Relaxed surfaces of Y4MnS7 (Cm)

Miller indices refer to the conventional cell with roughly a = 12.6 Å, b = 3.8 Å, c = 11.5 Å, beta = 105.2°. A slab's termination, or an adsorbate's site, needn't be the most stable one. Unless it was free, the lattice is the bulk crystal's, which may come from another functional.

A (31-1) slab (6 Mn, 42 S and 24 Y atoms), relaxed in r2SCAN with the first 42 atoms held:
72
Lattice="8.4844 0 0 1.0929 22.1969 0 0 0 22.7621" pbc="T T F"
S 3.947 8.776 6.091
S 8.735 19.875 6.091
Y 1.32 8.8 6.714
Y 6.109 19.898 6.714
S 7.353 7.285 6.918
S 3.658 18.383 6.918
S 7.522 10.599 7.129
S 3.827 21.697 7.129
S 2.264 5.958 7.23
Mn 4.702 6.657 7.213
S 7.053 17.057 7.23
Mn 1.007 17.755 7.213
Y 4.847 10.943 7.324
Y 1.152 22.041 7.324
S 5.898 0.488 7.522
S 2.202 11.586 7.522
Y 8.355 4.932 7.605
Y 4.659 16.03 7.605
S 5.601 4.144 7.687
S 1.905 15.243 7.687
Y 3.662 2.022 8.125
S 0.938 2.385 8.059
Y 8.451 13.12 8.125
S 5.727 13.483 8.059
S 1.422 8.544 9.208
S 6.211 19.643 9.208
Y 7.208 8.696 9.338
Y 3.513 19.795 9.338
S 4.868 7.072 9.667
S 1.172 18.171 9.667
Mn 2.351 6.303 9.896
S 4.917 10.392 9.948
Mn 7.14 17.401 9.896
S 1.222 21.49 9.948
S 8.338 5.532 10.142
Y 2.249 10.897 10.13
S 4.642 16.63 10.142
Y 7.037 21.995 10.13
S 3.305 0.424 10.346
S 8.093 11.522 10.346
Y 5.827 4.65 10.369
Y 2.132 15.749 10.369
S 3.178 3.787 10.438
S 7.966 14.885 10.438
Y 0.997 2.004 10.834
Y 5.786 13.103 10.835
S 6.778 2.216 10.874
S 3.082 13.314 10.875
Y 4.606 8.35 12.069
Y 9.392 19.445 12.07
S 7.36 8.396 12.171
S 3.663 19.496 12.17
Mn 8.368 6.074 12.503
S 2.317 6.79 12.454
Mn 4.669 17.175 12.502
S 7.104 17.89 12.451
S 2.387 10.267 12.763
S 7.175 21.366 12.763
S 5.6 5.616 12.889
Y 8.191 10.875 12.927
S 1.9 16.722 12.887
Y 4.493 21.975 12.928
S 0.803 0.281 13.11
Y 3.224 4.332 13.051
S 5.593 11.379 13.111
Y 8.01 15.432 13.05
S 0.537 3.693 13.191
S 5.323 14.794 13.191
Y 6.972 1.707 13.413
Y 3.276 12.805 13.414
S 4.379 2.058 14.075
S 0.683 13.158 14.071

A (31-1) slab (6 Mn, 42 S and 24 Y atoms), relaxed in HSE06+D4 with the first 42 atoms held:
72
Lattice="8.4844 0 0 1.0929 22.1969 0 0 0 22.7621" pbc="T T F"
S 3.947 8.776 6.091
S 8.735 19.875 6.091
Y 1.32 8.8 6.714
Y 6.109 19.898 6.714
S 7.353 7.285 6.918
S 3.658 18.383 6.918
S 7.522 10.599 7.129
S 3.827 21.697 7.129
S 2.264 5.958 7.23
Mn 4.702 6.657 7.213
S 7.053 17.057 7.23
Mn 1.007 17.755 7.213
Y 4.847 10.943 7.324
Y 1.152 22.041 7.324
S 5.898 0.488 7.522
S 2.202 11.586 7.522
Y 8.355 4.932 7.605
Y 4.659 16.03 7.605
S 5.601 4.144 7.687
S 1.905 15.243 7.687
Y 3.662 2.022 8.125
S 0.938 2.385 8.059
Y 8.451 13.12 8.125
S 5.727 13.483 8.059
S 1.422 8.544 9.208
S 6.211 19.643 9.208
Y 7.208 8.696 9.338
Y 3.513 19.795 9.338
S 4.868 7.072 9.667
S 1.172 18.171 9.667
Mn 2.351 6.303 9.896
S 4.917 10.392 9.948
Mn 7.14 17.401 9.896
S 1.222 21.49 9.948
S 8.338 5.532 10.142
Y 2.249 10.897 10.13
S 4.642 16.63 10.142
Y 7.037 21.995 10.13
S 3.305 0.424 10.346
S 8.093 11.522 10.346
Y 5.827 4.65 10.369
Y 2.132 15.749 10.369
S 3.187 3.774 10.41
S 7.975 14.872 10.41
Y 1.004 1.996 10.807
S 6.79 2.215 10.834
Y 5.793 13.094 10.807
S 3.094 13.314 10.834
Y 4.604 8.349 12.04
Y 9.392 19.447 12.04
S 7.35 8.404 12.134
S 3.654 19.503 12.134
S 2.327 6.791 12.447
S 7.115 17.889 12.447
Mn 8.361 6.08 12.499
Mn 4.665 17.178 12.499
S 2.382 10.269 12.736
S 7.171 21.368 12.736
S 5.578 5.634 12.854
Y 8.183 10.873 12.892
S 1.882 16.733 12.854
Y 4.487 21.971 12.892
Y 3.215 4.329 13
Y 8.004 15.427 13
S 0.797 0.277 13.06
S 0.543 3.668 13.134
S 5.586 11.376 13.06
S 5.332 14.767 13.134
Y 6.978 1.701 13.359
Y 3.283 12.8 13.359
S 4.389 2.065 13.983
S 0.693 13.163 13.983

A (31-1) slab with CO added as an adsorbate (1 C, 6 Mn, 1 O, 42 S and 24 Y atoms, net moment 2 μB), relaxed in HSE06+D4 with the first 42 atoms held:
74
Lattice="8.4844 0 0 1.0929 22.1969 0 0 0 22.7621" pbc="T T F"
S 3.947 8.776 6.091
S 8.735 19.875 6.091
Y 1.32 8.8 6.714
Y 6.109 19.898 6.714
S 7.353 7.285 6.918
S 3.658 18.383 6.918
S 7.522 10.599 7.129
S 3.827 21.697 7.129
S 2.264 5.958 7.23
Mn 4.702 6.657 7.213
S 7.053 17.057 7.23
Mn 1.007 17.755 7.213
Y 4.847 10.943 7.324
Y 1.152 22.041 7.324
S 5.898 0.488 7.522
S 2.202 11.586 7.522
Y 8.355 4.932 7.605
Y 4.659 16.03 7.605
S 5.601 4.144 7.687
S 1.905 15.243 7.687
Y 3.662 2.022 8.125
S 0.938 2.385 8.059
Y 8.451 13.12 8.125
S 5.727 13.483 8.059
S 1.422 8.544 9.208
S 6.211 19.643 9.208
Y 7.208 8.696 9.338
Y 3.513 19.795 9.338
S 4.868 7.072 9.667
S 1.172 18.171 9.667
Mn 2.351 6.303 9.896
S 4.917 10.392 9.948
Mn 7.14 17.401 9.896
S 1.222 21.49 9.948
S 8.338 5.532 10.142
Y 2.249 10.897 10.13
S 4.642 16.63 10.142
Y 7.037 21.995 10.13
S 3.305 0.424 10.346
S 8.093 11.522 10.346
Y 5.827 4.65 10.369
Y 2.132 15.749 10.369
S 3.185 3.775 10.409
S 7.966 14.859 10.388
Y 0.999 1.986 10.81
S 6.787 2.215 10.835
Y 5.781 13.11 10.786
S 3.083 13.313 10.806
Y 4.576 8.297 12.027
Y 9.352 19.387 12.026
S 3.655 19.45 12.115
S 7.318 8.426 12.154
S 2.306 6.785 12.442
Mn 4.523 17.146 12.435
S 7.105 17.905 12.351
Mn 8.328 6.097 12.498
S 2.397 10.288 12.744
S 7.176 21.364 12.737
S 1.805 16.724 12.822
S 5.566 5.64 12.853
Y 8.179 10.907 12.895
Y 4.495 21.954 12.892
Y 3.2 4.318 12.999
Y 7.959 15.462 12.962
S 0.824 0.283 13.063
S 0.529 3.686 13.137
S 5.628 11.539 13.084
S 5.239 14.888 13.073
Y 3.252 12.837 13.337
Y 6.987 1.688 13.358
S 4.39 2.057 13.962
S 0.677 13.201 13.965
C 4.491 17.536 14.265
O 4.465 17.78 15.374

A (101) slab (6 Mn, 42 S and 24 Y atoms), relaxed in r2SCAN+rVV10 with the first 24 atoms held:
72
Lattice="7.5893 0 0 3.7947 19.0269 0 0 0 25.6222" pbc="T T F"
S 5.692 17.919 11.27
S 9.487 17.919 11.27
S 3.795 2.334 11.502
S 7.589 2.334 11.502
S 3.795 5.83 12.026
S 7.589 5.83 12.026
Y 1.897 7.799 12.445
Y 5.692 7.799 12.445
S 3.795 9.647 12.736
S 7.589 9.647 12.736
Y 1.897 3.776 12.769
Y 5.692 3.776 12.769
Y 3.795 0.015 12.852
Y 7.589 0.015 12.852
Y 5.692 15.291 12.92
Y 9.487 15.291 12.92
Mn 5.692 11.417 13.055
Mn 9.487 11.417 13.055
S 3.795 13.207 13.392
S 7.589 13.207 13.392
S 3.795 16.748 14.177
S 7.589 16.748 14.177
S 1.897 1.249 14.352
S 5.692 1.249 14.352
S 5.692 16.29 7.796
S 9.487 16.29 7.796
S 3.793 12.304 7.879
S 7.587 12.304 7.879
S 1.896 0.844 8.426
S 5.691 0.844 8.426
Y 3.794 2.619 8.89
Y 7.588 2.619 8.89
S 1.897 4.663 8.921
S 5.692 4.663 8.921
Y 5.69 13.897 8.967
Y 9.485 13.897 8.967
Y 3.794 17.521 9.151
Y 7.589 17.521 9.151
Mn 3.795 6.244 9.577
Mn 7.589 6.244 9.577
S 1.894 8.2 9.633
S 5.689 8.2 9.633
Y 3.791 10.376 9.641
Y 7.586 10.376 9.641
S 5.689 11.808 10.748
S 9.483 11.808 10.748
S 3.794 15.091 10.692
S 7.589 15.091 10.692
S 3.775 4.146 14.906
S 7.57 4.146 14.906
S 1.871 7.293 14.926
S 5.666 7.293 14.926
Y 3.766 8.769 15.975
Y 7.561 8.769 15.975
S 5.653 10.857 15.952
S 9.447 10.857 15.952
Y 3.729 12.974 16.004
Y 7.524 12.974 16.004
Mn 5.068 17.095 16.391
Mn 8.863 17.095 16.391
Y 3.763 1.709 16.471
Y 7.558 1.709 16.471
S 5.624 14.634 16.547
S 9.419 14.634 16.547
Y 1.877 5.252 16.727
Y 5.672 5.252 16.727
S 6.971 18.25 17.227
S 10.766 18.25 17.227
S 3.773 6.87 17.771
S 7.568 6.87 17.771
S 1.869 2.886 17.865
S 5.664 2.886 17.865

A (010) slab (12 Mn, 84 S and 48 Y atoms), relaxed in r2SCAN+rVV10 with the first 48 atoms held:
144
Lattice="11.4262 0 0 4.8376 24.1105 0 0 0 24.7867" pbc="T T F"
S 8.815 0.409 11.445
Y 4.636 1.391 11.445
S 6.573 3.26 11.445
Y 1.318 3.689 11.445
S 9.787 4.065 11.445
S 4.234 6.023 11.445
S 9.916 7.944 11.445
Y 6.837 8.332 11.445
S 13.157 8.99 11.445
Mn 3.754 10.682 11.445
S 10.785 11.611 11.445
Y 8.135 12.035 11.445
S 5.52 12.464 11.445
Y 12.768 13.447 11.445
S 3.279 15.315 11.445
Y 9.45 15.744 11.445
S 6.492 16.12 11.445
S 12.366 18.078 11.445
S 6.621 19.999 11.445
Y 14.969 20.387 11.445
S 9.863 21.045 11.445
Mn 11.886 22.737 11.445
S 7.49 23.666 11.445
Y 4.84 24.091 11.445
S 11.563 1.916 13.342
Y 8.484 2.304 13.342
S 3.378 2.962 13.342
Mn 5.401 4.654 13.342
S 12.432 5.583 13.342
Y 9.782 6.008 13.342
S 7.168 6.436 13.342
Y 2.989 7.419 13.342
S 4.926 9.287 13.342
Y 11.098 9.717 13.342
S 8.139 10.093 13.342
S 2.587 12.05 13.342
S 8.269 13.971 13.342
Y 5.19 14.359 13.342
S 11.51 15.018 13.342
Mn 13.533 16.71 13.342
S 9.137 17.639 13.342
Y 6.488 18.063 13.342
S 3.873 18.492 13.342
Y 11.121 19.474 13.342
S 13.058 21.343 13.342
Y 7.803 21.772 13.342
S 4.845 22.148 13.342
S 10.719 24.106 13.342
S 2.032 1.394 6.545
S 10.164 13.449 6.545
S 8.734 0.126 7.317
S 5.44 12.181 7.317
S 4.662 6.488 7.534
S 12.793 18.544 7.534
S 6.417 3.293 7.634
S 9.938 3.808 7.581
S 9.605 7.899 7.643
S 3.123 15.348 7.634
S 6.643 15.864 7.581
S 6.311 19.955 7.643
Y 11.274 0.217 7.66
Y 4.528 1.62 7.716
Y 7.98 12.273 7.66
Y 12.66 13.676 7.716
Y 1.101 3.594 7.804
Y 9.233 15.649 7.804
Y 6.87 7.996 7.949
S 13.167 9.371 7.856
Y 15.002 20.052 7.949
S 9.873 21.427 7.856
Mn 3.751 10.669 8.128
Mn 11.883 22.725 8.128
Mn 5.34 4.783 9.299
Y 9.826 5.857 9.303
S 8.21 10.265 9.325
Mn 13.472 16.838 9.299
Y 6.532 17.913 9.303
S 4.915 22.321 9.325
Y 8.274 2.195 9.357
Y 3.047 7.504 9.365
Y 4.98 14.25 9.357
Y 11.179 19.559 9.365
S 5.971 0.276 9.47
S 12.497 5.646 9.47
Y 11.002 9.473 9.531
S 2.676 12.331 9.47
S 9.203 17.701 9.47
Y 7.708 21.528 9.531
S 11.545 1.887 9.623
S 3.338 3.048 9.551
S 5.043 9.303 9.646
S 8.251 13.942 9.623
S 11.47 15.104 9.551
S 13.175 21.359 9.646
S 7.258 6.286 9.791
S 3.964 18.341 9.791
S 8.905 0.259 14.996
S 5.611 12.314 14.996
S 6.69 3.276 15.14
S 3.396 15.331 15.14
S 9.897 7.914 15.163
S 13.118 9.076 15.236
S 6.603 19.97 15.163
S 9.823 21.131 15.236
Y 1.223 3.445 15.255
S 4.326 6.304 15.317
S 10.85 11.674 15.317
Y 9.355 15.5 15.255
S 12.458 18.359 15.317
S 7.556 23.729 15.317
Y 4.695 1.476 15.422
Y 6.627 8.221 15.431
Y 12.827 13.532 15.422
Y 14.759 20.276 15.431
S 9.856 4.237 15.461
Mn 3.693 10.81 15.486
Y 8.179 11.884 15.484
S 6.562 16.293 15.461
Mn 11.825 22.866 15.486
Y 4.885 23.94 15.484
Mn 5.397 4.641 16.659
Mn 13.529 16.696 16.659
Y 8.516 1.97 16.837
Y 5.222 14.025 16.837
S 3.387 3.345 16.93
S 11.519 15.4 16.93
Y 10.88 9.621 16.983
Y 7.585 21.676 16.983
S 11.252 1.872 17.144
Y 9.628 6.244 17.127
Y 2.881 7.648 17.071
S 7.958 13.927 17.144
Y 6.333 18.299 17.127
Y 11.013 19.703 17.071
S 4.769 9.321 17.153
S 8.29 9.835 17.206
S 12.901 21.376 17.153
S 4.996 21.89 17.206
S 6.309 0.462 17.254
S 3.014 12.517 17.254
S 7.088 6.151 17.47
S 3.793 18.206 17.47
S 11.811 7.422 18.242
S 8.517 19.477 18.242

A (101) slab (10 Mn, 70 S and 40 Y atoms), relaxed in r2SCAN+rVV10 with the first 48 atoms held:
120
Lattice="7.5893 0 0 3.7947 19.0269 0 0 0 32.8618" pbc="T T F"
Y 3.795 0.015 12.852
Y 7.589 0.015 12.852
Y 5.692 15.291 12.92
Y 9.487 15.291 12.92
Mn 5.692 11.417 13.055
Mn 9.487 11.417 13.055
S 3.795 13.207 13.392
S 7.589 13.207 13.392
S 3.795 16.748 14.177
S 7.589 16.748 14.177
S 1.897 1.249 14.352
S 5.692 1.249 14.352
S 3.795 3.985 14.89
S 7.589 3.985 14.89
S 1.897 7.427 15.122
S 5.692 7.427 15.122
S 5.692 10.923 15.646
S 9.487 10.923 15.646
Y 3.795 12.892 16.065
Y 7.589 12.892 16.065
Y 3.795 8.869 16.389
Y 7.589 8.869 16.389
S 5.692 14.74 16.356
S 9.487 14.74 16.356
Y 3.795 1.357 16.54
Y 7.589 1.357 16.54
Y 1.897 5.108 16.472
Y 5.692 5.108 16.472
Mn 3.795 16.51 16.675
Mn 7.589 16.51 16.675
S 5.692 18.301 17.011
S 9.487 18.301 17.011
S 1.897 2.814 17.797
S 5.692 2.814 17.797
S 3.795 6.343 17.972
S 7.589 6.343 17.972
S 1.897 9.079 18.509
S 5.692 9.079 18.509
S 3.795 12.521 18.741
S 7.589 12.521 18.741
S 3.795 16.017 19.266
S 7.589 16.017 19.266
Y 5.692 17.985 19.684
Y 9.487 17.985 19.684
S 3.795 0.806 19.976
S 7.589 0.806 19.976
Y 5.692 13.963 20.009
Y 9.487 13.963 20.009
S 5.692 16.305 7.804
S 9.487 16.305 7.804
S 3.794 12.306 7.88
S 7.589 12.306 7.88
S 1.899 0.844 8.458
S 5.693 0.844 8.458
Y 3.796 2.626 8.877
Y 7.591 2.626 8.877
S 1.899 4.663 8.894
S 5.694 4.663 8.894
Y 5.691 13.889 8.963
Y 9.486 13.889 8.963
Y 3.795 17.509 9.166
Y 7.589 17.509 9.166
Mn 3.796 6.239 9.564
Mn 7.59 6.239 9.564
S 1.897 8.163 9.628
S 5.691 8.163 9.628
Y 3.794 10.38 9.669
Y 7.589 10.38 9.669
S 5.691 11.818 10.739
S 9.486 11.818 10.739
S 3.794 15.113 10.686
S 7.589 15.113 10.686
S 5.692 17.928 11.328
S 9.487 17.928 11.328
S 3.795 2.386 11.499
S 7.589 2.386 11.499
S 3.794 5.823 12.037
S 7.589 5.823 12.037
Y 1.897 7.796 12.393
Y 5.692 7.796 12.393
S 3.794 9.612 12.671
S 7.589 9.612 12.671
Y 1.897 3.755 12.815
Y 5.692 3.755 12.815
Y 1.955 6.469 20.12
Y 5.749 6.469 20.12
Y 3.777 10.208 20.133
Y 7.571 10.208 20.133
Mn 1.896 2.574 20.238
Mn 5.691 2.574 20.238
S 3.793 4.283 20.69
S 7.587 4.283 20.69
S 3.878 7.829 21.39
S 7.673 7.829 21.39
S 5.658 11.405 21.605
S 9.452 11.405 21.605
S 3.759 14.296 22.176
S 7.553 14.296 22.176
S 5.655 17.464 22.197
S 9.45 17.464 22.197
S 1.85 1.977 23.313
S 5.645 1.977 23.313
Y 3.728 4.056 23.318
Y 7.522 4.056 23.318
Y 7.551 18.91 23.271
Y 11.346 18.91 23.271
Mn 5.082 8.176 23.671
Mn 8.876 8.176 23.671
Y 3.736 11.893 23.73
Y 7.53 11.893 23.73
S 1.832 5.741 23.827
S 5.627 5.741 23.827
Y 5.656 15.417 23.982
Y 9.451 15.417 23.982
S 3.195 9.359 24.429
S 6.989 9.359 24.429
S 5.637 13.034 25.131
S 9.432 13.034 25.131
S 3.759 17.004 25.058
S 7.553 17.004 25.058
